Relaxed point defects in Ti4TaN4 (I4/m)

Each is one defect in a periodic cell, named by the atoms that it adds and removes. Nearby atoms may have rearranged, and its site needn't be the most stable one. Unless it was free, the lattice is the bulk crystal's, which may come from another functional.

One interstitial Be atom (BeN32Ta8Ti32), relaxed in r2SCAN with the lattice free:
73
Lattice="-6.7096 6.7096 0 6.7096 6.7096 0 0 -6.7096 -8.5651" pbc="T T T"
N -1.307 -2.676 -6.414
Ti 0.688 -2.058 -6.426
N 2.682 -1.328 -6.422
Ti -2.052 -0.675 -6.424
Ti -4.654 0.681 -6.426
Ti 2.057 0.666 -6.424
N -2.677 1.319 -6.422
N 4.041 1.305 -6.414
Ti -0.683 2.049 -6.426
Ti 6.042 2.05 -6.424
N -5.384 2.675 -6.422
N 1.312 2.667 -6.414
Ta -3.352 3.35 -6.408
Ta 3.357 3.35 -6.407
N -1.321 4.026 -6.422
Ti 0.673 4.651 -6.424
N 2.674 5.396 -6.414
Ti -2.051 6.02 -6.426
N 0.689 -2.035 -4.286
N -2.028 -0.691 -4.289
Ta 0.002 -0.004 -4.287
N 2.033 0.682 -4.289
Ti -2.663 1.272 -4.288
Ti 4.047 1.272 -4.287
N -0.684 2.026 -4.286
Ti -5.431 2.661 -4.288
Ti 1.279 2.661 -4.287
Ti -1.274 4.04 -4.288
Ti 5.436 4.04 -4.287
N 0.689 4.675 -4.289
Ti -4.042 5.429 -4.288
Ti 2.667 5.429 -4.287
N -2.028 6.019 -4.286
Ta 0.002 6.705 -4.287
N 2.033 7.391 -4.286
N -0.684 8.736 -4.289
N -2.669 1.305 -2.161
Ti -0.668 2.05 -2.151
N 1.326 2.675 -2.153
Ta -3.352 3.35 -2.168
Ta 3.357 3.35 -2.167
N -1.307 4.034 -2.161
N 5.389 4.026 -2.153
Ti -6.037 4.651 -2.151
N -4.036 5.396 -2.161
N 2.682 5.382 -2.153
Ti -2.052 6.035 -2.151
Ti 2.057 7.375 -2.151
N -2.677 8.029 -2.153
N 1.312 9.377 -2.161
Ti 2.056 0.681 -2.149
Ti 0.688 4.652 -2.149
Ti 4.659 6.02 -2.149
Ti -0.683 8.759 -2.149
N -0.653 2.023 -0.005
Ti 1.324 2.682 -0.005
Be -3.352 3.35 -0.005
Ti -1.251 4.035 -0.005
N 0.709 4.687 -0.005
Ti 2.689 5.384 -0.005
Ti -4.037 5.452 -0.005
N -2.025 6.05 -0.005
N 4.694 5.999 -0.005
Ta -6.707 6.705 -0.005
Ta 0.002 6.705 -0.005
N -4.689 7.412 -0.005
N 2.03 7.361 -0.005
Ti -2.684 8.027 -0.005
Ti 4.042 7.959 -0.005
N -0.704 8.723 -0.005
Ti 1.256 9.375 -0.005
Ti -1.319 10.729 -0.005
N 0.658 11.387 -0.005
